Relaxed structures from a DFT study of Mo(CH2CHCH2)Cp(CO)2 adsorbed on Mo(110)

They can include metastable forms and reference structures, such as a clean host or a free molecule. Learned potentials proposed many of the starting structures, and made any amorphous part.

A slab (C10H10Mo101O2), relaxed in rev-vdW-DF2 with the first 50 atoms held:
123
Lattice="13.6343 0 0 -4.5448 12.8545 0 0 0 25" pbc="T T F"
Mo 0 0 6
Mo 2.727 0 6
Mo 5.454 0 6
Mo 8.181 0 6
Mo 10.907 0 6
Mo -0.909 2.571 6
Mo 1.818 2.571 6
Mo 4.545 2.571 6
Mo 7.272 2.571 6
Mo 9.998 2.571 6
Mo -1.818 5.142 6
Mo 0.909 5.142 6
Mo 3.636 5.142 6
Mo 6.363 5.142 6
Mo 9.089 5.142 6
Mo -2.727 7.713 6
Mo 0 7.713 6
Mo 2.727 7.713 6
Mo 5.454 7.713 6
Mo 8.181 7.713 6
Mo -3.636 10.284 6
Mo -0.909 10.284 6
Mo 1.818 10.284 6
Mo 4.545 10.284 6
Mo 7.272 10.284 6
Mo 0.909 1.286 8.226
Mo 3.636 1.286 8.226
Mo 6.363 1.286 8.226
Mo 9.089 1.286 8.226
Mo 11.816 1.286 8.226
Mo 0 3.856 8.226
Mo 2.727 3.856 8.226
Mo 5.454 3.856 8.226
Mo 8.181 3.856 8.226
Mo 10.907 3.856 8.226
Mo -0.909 6.427 8.226
Mo 1.818 6.427 8.226
Mo 4.545 6.427 8.226
Mo 7.272 6.427 8.226
Mo 9.999 6.427 8.226
Mo -1.818 8.998 8.226
Mo 0.909 8.998 8.226
Mo 3.636 8.998 8.226
Mo 6.363 8.998 8.226
Mo 9.089 8.998 8.226
Mo -2.727 11.569 8.226
Mo 0 11.569 8.226
Mo 2.727 11.569 8.226
Mo 5.454 11.569 8.226
Mo 8.181 11.569 8.226
Mo 9.961 2.552 10.442
Mo 3.625 5.142 10.442
Mo 6.348 5.109 10.449
Mo -2.705 7.744 10.416
Mo 0.014 7.733 10.431
Mo -3.621 10.302 10.431
Mo 0.896 12.843 10.442
Mo 6.377 12.845 10.438
Mo 0.001 0.01 10.455
Mo 2.722 0.013 10.468
Mo 1.785 2.59 10.469
Mo 4.518 2.558 10.461
Mo 7.246 2.56 10.45
Mo 12.707 2.583 10.481
Mo -1.816 5.148 10.457
Mo 9.081 5.129 10.466
Mo 0.887 5.15 10.483
Mo 2.734 7.716 10.451
Mo 5.466 7.708 10.471
Mo 8.19 7.716 10.464
Mo -0.899 10.301 10.458
Mo 1.831 10.285 10.466
Mo 4.573 10.268 10.468
Mo 7.292 10.268 10.481
Mo 3.63 12.842 10.461
Mo 9.144 1.215 12.572
Mo 0.896 1.328 12.605
Mo 3.623 1.294 12.587
Mo 6.363 1.278 12.596
Mo 11.824 1.286 12.607
Mo 10.833 3.787 12.612
Mo 2.686 3.888 12.605
Mo 5.347 3.922 12.637
Mo 7.265 6.376 12.602
Mo -0.911 6.468 12.65
Mo 1.834 6.465 12.583
Mo 4.527 6.466 12.593
Mo 10.079 6.495 12.595
Mo -1.805 9.021 12.559
Mo 0.919 8.998 12.579
Mo 3.674 9.007 12.612
Mo 2.738 11.533 12.582
Mo 5.487 11.548 12.602
Mo -2.735 11.578 12.581
Mo 0.004 11.591 12.591
Mo 8.2 11.598 12.582
Mo 0 3.895 12.733
Mo 6.383 9.026 12.718
Mo 9.125 8.997 12.661
Mo 8.081 3.808 12.806
C 11.272 5.234 14.057
C 8.537 7.187 14.076
C 7.856 2.006 14.317
O -1.031 5.268 14.39
O 8.141 8.438 14.445
H 6.901 1.419 14.594
C 6.493 4.036 14.636
H 5.605 3.336 14.748
H 8.698 1.412 14.762
C 7.77 3.374 14.937
Mo 9.385 5.471 14.92
H 6.318 4.979 15.167
H 8.209 3.438 15.935
H 10.661 7.891 16.192
C 10.198 6.967 16.532
H -1.715 5.537 16.608
C 10.858 5.724 16.743
H 8.042 7.549 16.734
C 8.808 6.782 16.812
C 9.881 4.767 17.134
C 8.613 5.432 17.19
H 10.078 3.723 17.367
H 7.66 4.984 17.461

A slab (C10H10Mo101O2), relaxed in rev-vdW-DF2 with the first 50 atoms held:
123
Lattice="13.6343 0 0 -4.5448 12.8545 0 0 0 25" pbc="T T F"
Mo 0 0 6
Mo 2.727 0 6
Mo 5.454 0 6
Mo 8.181 0 6
Mo 10.907 0 6
Mo -0.909 2.571 6
Mo 1.818 2.571 6
Mo 4.545 2.571 6
Mo 7.272 2.571 6
Mo 9.998 2.571 6
Mo -1.818 5.142 6
Mo 0.909 5.142 6
Mo 3.636 5.142 6
Mo 6.363 5.142 6
Mo 9.089 5.142 6
Mo -2.727 7.713 6
Mo 0 7.713 6
Mo 2.727 7.713 6
Mo 5.454 7.713 6
Mo 8.181 7.713 6
Mo -3.636 10.284 6
Mo -0.909 10.284 6
Mo 1.818 10.284 6
Mo 4.545 10.284 6
Mo 7.272 10.284 6
Mo 0.909 1.286 8.226
Mo 3.636 1.286 8.226
Mo 6.363 1.286 8.226
Mo 9.089 1.286 8.226
Mo 11.816 1.286 8.226
Mo 0 3.856 8.226
Mo 2.727 3.856 8.226
Mo 5.454 3.856 8.226
Mo 8.181 3.856 8.226
Mo 10.907 3.856 8.226
Mo -0.909 6.427 8.226
Mo 1.818 6.427 8.226
Mo 4.545 6.427 8.226
Mo 7.272 6.427 8.226
Mo 9.999 6.427 8.226
Mo -1.818 8.998 8.226
Mo 0.909 8.998 8.226
Mo 3.636 8.998 8.226
Mo 6.363 8.998 8.226
Mo 9.089 8.998 8.226
Mo -2.727 11.569 8.226
Mo 0 11.569 8.226
Mo 2.727 11.569 8.226
Mo 5.454 11.569 8.226
Mo 8.181 11.569 8.226
Mo 9.962 2.549 10.434
Mo -1.81 5.142 10.45
Mo 3.629 5.142 10.443
Mo -2.714 7.747 10.428
Mo 0.012 7.732 10.427
Mo 2.73 7.716 10.449
Mo -3.629 10.296 10.432
Mo 0.892 12.846 10.442
Mo 6.375 12.846 10.435
Mo 0.001 0.005 10.457
Mo 2.72 0.012 10.466
Mo 1.79 2.587 10.467
Mo 4.523 2.564 10.46
Mo 7.246 2.569 10.453
Mo 12.714 2.577 10.476
Mo 0.893 5.146 10.481
Mo 6.362 5.123 10.467
Mo 9.082 5.126 10.471
Mo 5.466 7.704 10.471
Mo 8.197 7.704 10.487
Mo -0.905 10.301 10.461
Mo 1.824 10.287 10.463
Mo 4.558 10.28 10.452
Mo 7.297 10.268 10.472
Mo 3.624 12.847 10.457
Mo 9.14 1.219 12.566
Mo 0.893 1.318 12.601
Mo 3.626 1.302 12.589
Mo 6.36 1.287 12.594
Mo 11.831 1.274 12.607
Mo 10.853 3.756 12.595
Mo 2.693 3.888 12.601
Mo 5.361 3.943 12.644
Mo 10.101 6.443 12.588
Mo -0.9 6.471 12.636
Mo 1.844 6.466 12.583
Mo 4.531 6.469 12.589
Mo -1.811 9.017 12.556
Mo 0.914 9.002 12.579
Mo 3.639 9.018 12.611
Mo 6.311 9.035 12.609
Mo 2.729 11.542 12.583
Mo -2.737 11.579 12.585
Mo -0.005 11.594 12.588
Mo 5.456 11.57 12.595
Mo 8.191 11.572 12.582
Mo 0.01 3.892 12.733
Mo 7.311 6.436 12.69
Mo 9.093 8.987 12.735
Mo 8.088 3.818 12.805
C 11.328 5.181 14.041
C 8.69 7.175 14.185
C 7.858 2.019 14.308
O -0.97 5.234 14.36
H 6.899 1.445 14.594
C 6.527 4.075 14.634
H 8.697 1.417 14.748
O 8.673 8.414 14.674
H 5.627 3.392 14.754
C 7.795 3.389 14.933
Mo 9.466 5.377 14.934
H 6.371 5.017 15.173
H 8.216 3.426 15.939
H 10.806 7.735 16.241
H -1.584 5.355 16.556
C 10.347 6.807 16.572
C 10.995 5.549 16.727
C 8.966 6.631 16.897
H 8.209 7.41 16.867
C 10.02 4.592 17.118
C 8.766 5.275 17.239
H 10.208 3.538 17.311
H 7.815 4.834 17.532

A slab (C10H10Mo101O2), relaxed in rev-vdW-DF2 with the first 50 atoms held:
123
Lattice="13.6343 0 0 -4.5448 12.8545 0 0 0 25" pbc="T T F"
Mo 0 0 6
Mo 2.727 0 6
Mo 5.454 0 6
Mo 8.181 0 6
Mo 10.907 0 6
Mo -0.909 2.571 6
Mo 1.818 2.571 6
Mo 4.545 2.571 6
Mo 7.272 2.571 6
Mo 9.998 2.571 6
Mo -1.818 5.142 6
Mo 0.909 5.142 6
Mo 3.636 5.142 6
Mo 6.363 5.142 6
Mo 9.089 5.142 6
Mo -2.727 7.713 6
Mo 0 7.713 6
Mo 2.727 7.713 6
Mo 5.454 7.713 6
Mo 8.181 7.713 6
Mo -3.636 10.284 6
Mo -0.909 10.284 6
Mo 1.818 10.284 6
Mo 4.545 10.284 6
Mo 7.272 10.284 6
Mo 0.909 1.286 8.226
Mo 3.636 1.286 8.226
Mo 6.363 1.286 8.226
Mo 9.089 1.286 8.226
Mo 11.816 1.286 8.226
Mo 0 3.856 8.226
Mo 2.727 3.856 8.226
Mo 5.454 3.856 8.226
Mo 8.181 3.856 8.226
Mo 10.907 3.856 8.226
Mo -0.909 6.427 8.226
Mo 1.818 6.427 8.226
Mo 4.545 6.427 8.226
Mo 7.272 6.427 8.226
Mo 9.999 6.427 8.226
Mo -1.818 8.998 8.226
Mo 0.909 8.998 8.226
Mo 3.636 8.998 8.226
Mo 6.363 8.998 8.226
Mo 9.089 8.998 8.226
Mo -2.727 11.569 8.226
Mo 0 11.569 8.226
Mo 2.727 11.569 8.226
Mo 5.454 11.569 8.226
Mo 8.181 11.569 8.226
Mo 8.163 0 10.449
Mo 6.366 5.136 10.448
Mo 0.926 5.152 10.447
Mo 3.648 5.154 10.43
Mo 0.009 7.748 10.43
Mo 10.892 7.715 10.444
Mo -3.63 10.272 10.439
Mo -0.914 10.294 10.45
Mo 6.322 12.835 10.425
Mo 9.086 12.819 10.405
Mo 2.735 0.012 10.459
Mo 5.435 0.019 10.47
Mo 10.007 2.542 10.456
Mo -0.907 2.571 10.469
Mo 1.803 2.593 10.472
Mo 4.524 2.583 10.485
Mo 7.286 2.555 10.479
Mo -1.792 5.144 10.462
Mo 9.126 5.118 10.494
Mo 2.736 7.718 10.462
Mo 5.458 7.709 10.46
Mo 8.19 7.699 10.461
Mo 1.817 10.297 10.464
Mo 4.537 10.277 10.463
Mo 7.274 10.262 10.453
Mo 11.87 1.157 12.548
Mo 1.889 6.419 12.55
Mo -0.899 6.572 12.51
Mo 0.879 1.19 12.563
Mo 6.319 1.296 12.607
Mo 5.46 3.867 12.59
Mo 8.115 3.875 12.573
Mo 4.547 6.406 12.591
Mo 7.269 6.432 12.602
Mo -1.827 9.031 12.593
Mo 3.635 9.004 12.598
Mo 6.355 8.971 12.602
Mo 9.103 8.977 12.616
Mo 0.926 9.057 12.574
Mo -2.713 11.54 12.588
Mo 8.19 11.497 12.55
Mo -0.016 11.599 12.607
Mo 2.719 11.602 12.596
Mo 5.433 11.555 12.553
Mo 3.658 1.288 12.73
Mo 2.678 3.84 12.669
Mo 9.963 6.402 12.68
Mo 9.14 1.311 12.763
Mo 10.923 3.842 12.811
Mo -0.066 4.026 12.859
C 1.197 2.7 13.998
C 10.658 2.205 14.143
O 2.506 2.587 14.404
C -0.328 5.577 14.528
C 10.774 5.1 14.636
H -0.65 6.674 14.556
H 10.681 6.224 14.739
O 9.626 1.692 14.777
Mo 12.822 2.185 14.798
C -1.437 4.66 14.807
H 0.553 5.501 15.178
H 10.08 4.642 15.352
H 9.144 12.098 15.355
H -1.301 4.04 15.731
H 6.559 12.743 15.821
C 13.332 0.13 15.875
C 11.974 0.458 16.135
C 0.515 1.161 16.426
H 1.6 1.217 16.364
C 11.943 1.685 16.871
C -0.338 2.109 17.061
H 11.044 2.182 17.228
H -0.009 3.008 17.579

A slab (C10H10Mo101O2), relaxed in rev-vdW-DF2 with the first 50 atoms held:
123
Lattice="13.6343 0 0 -4.5448 12.8545 0 0 0 25" pbc="T T F"
Mo 0 0 6
Mo 2.727 0 6
Mo 5.454 0 6
Mo 8.181 0 6
Mo 10.907 0 6
Mo -0.909 2.571 6
Mo 1.818 2.571 6
Mo 4.545 2.571 6
Mo 7.272 2.571 6
Mo 9.998 2.571 6
Mo -1.818 5.142 6
Mo 0.909 5.142 6
Mo 3.636 5.142 6
Mo 6.363 5.142 6
Mo 9.089 5.142 6
Mo -2.727 7.713 6
Mo 0 7.713 6
Mo 2.727 7.713 6
Mo 5.454 7.713 6
Mo 8.181 7.713 6
Mo -3.636 10.284 6
Mo -0.909 10.284 6
Mo 1.818 10.284 6
Mo 4.545 10.284 6
Mo 7.272 10.284 6
Mo 0.909 1.286 8.226
Mo 3.636 1.286 8.226
Mo 6.363 1.286 8.226
Mo 9.089 1.286 8.226
Mo 11.816 1.286 8.226
Mo 0 3.856 8.226
Mo 2.727 3.856 8.226
Mo 5.454 3.856 8.226
Mo 8.181 3.856 8.226
Mo 10.907 3.856 8.226
Mo -0.909 6.427 8.226
Mo 1.818 6.427 8.226
Mo 4.545 6.427 8.226
Mo 7.272 6.427 8.226
Mo 9.999 6.427 8.226
Mo -1.818 8.998 8.226
Mo 0.909 8.998 8.226
Mo 3.636 8.998 8.226
Mo 6.363 8.998 8.226
Mo 9.089 8.998 8.226
Mo -2.727 11.569 8.226
Mo 0 11.569 8.226
Mo 2.727 11.569 8.226
Mo 5.454 11.569 8.226
Mo 8.181 11.569 8.226
Mo 10.905 0.006 10.45
Mo 12.727 2.556 10.432
Mo 6.375 5.16 10.421
Mo -0.002 7.714 10.447
Mo 2.733 7.734 10.431
Mo 1.811 10.29 10.448
Mo 9.994 10.254 10.44
Mo -1.85 12.819 10.415
Mo 5.449 0.014 10.475
Mo 8.166 0.01 10.465
Mo 1.832 2.55 10.477
Mo 4.53 2.585 10.463
Mo 7.255 2.575 10.482
Mo 9.997 2.573 10.451
Mo -1.799 5.135 10.466
Mo 0.93 5.123 10.481
Mo 3.644 5.146 10.458
Mo 9.095 5.144 10.451
Mo -2.709 7.703 10.462
Mo 5.459 7.72 10.463
Mo 8.183 7.714 10.461
Mo -0.92 10.284 10.457
Mo 4.541 10.294 10.461
Mo 7.266 10.284 10.465
Mo 9.091 12.826 10.46
Mo 1.838 6.524 12.542
Mo 3.605 1.164 12.609
Mo 0.846 1.331 12.624
Mo 9.064 1.296 12.603
Mo 11.811 1.294 12.578
Mo 10.9 3.845 12.574
Mo 5.426 3.89 12.616
Mo 8.222 3.885 12.566
Mo 4.606 6.413 12.56
Mo 7.28 6.422 12.587
Mo 10.003 6.434 12.592
Mo -1.798 8.969 12.601
Mo 0.908 9.014 12.593
Mo 3.647 9.038 12.572
Mo 6.363 9.009 12.599
Mo 9.09 8.981 12.583
Mo 0.057 11.543 12.58
Mo 2.73 11.598 12.611
Mo 5.447 11.584 12.601
Mo 8.158 11.563 12.566
Mo 6.405 1.316 12.729
Mo 0.019 3.893 12.683
Mo -0.931 6.395 12.68
Mo -2.721 11.515 12.669
Mo 2.691 3.937 12.916
C 4.217 2.602 14.053
C 2.015 0.397 14.224
O 5.555 2.64 14.347
C -0.198 4.945 14.588
C 2.32 5.447 14.567
H 1.949 6.531 14.59
O -2.687 12.025 14.665
C 1.232 4.476 14.765
H -0.291 6.044 14.819
Mo 2.473 2.166 15.048
H -0.913 4.409 15.227
H 3.166 5.412 15.263
H 1.289 3.847 15.684
H -0.708 12.644 16.334
H 5.074 2.179 16.598
C 3.375 0.72 16.654
C 4.024 1.978 16.792
H 1.237 0.114 16.963
C 1.996 0.891 16.995
C 3.053 2.933 17.201
C 1.798 2.25 17.333
H 3.236 3.988 17.395
H 0.853 2.696 17.637
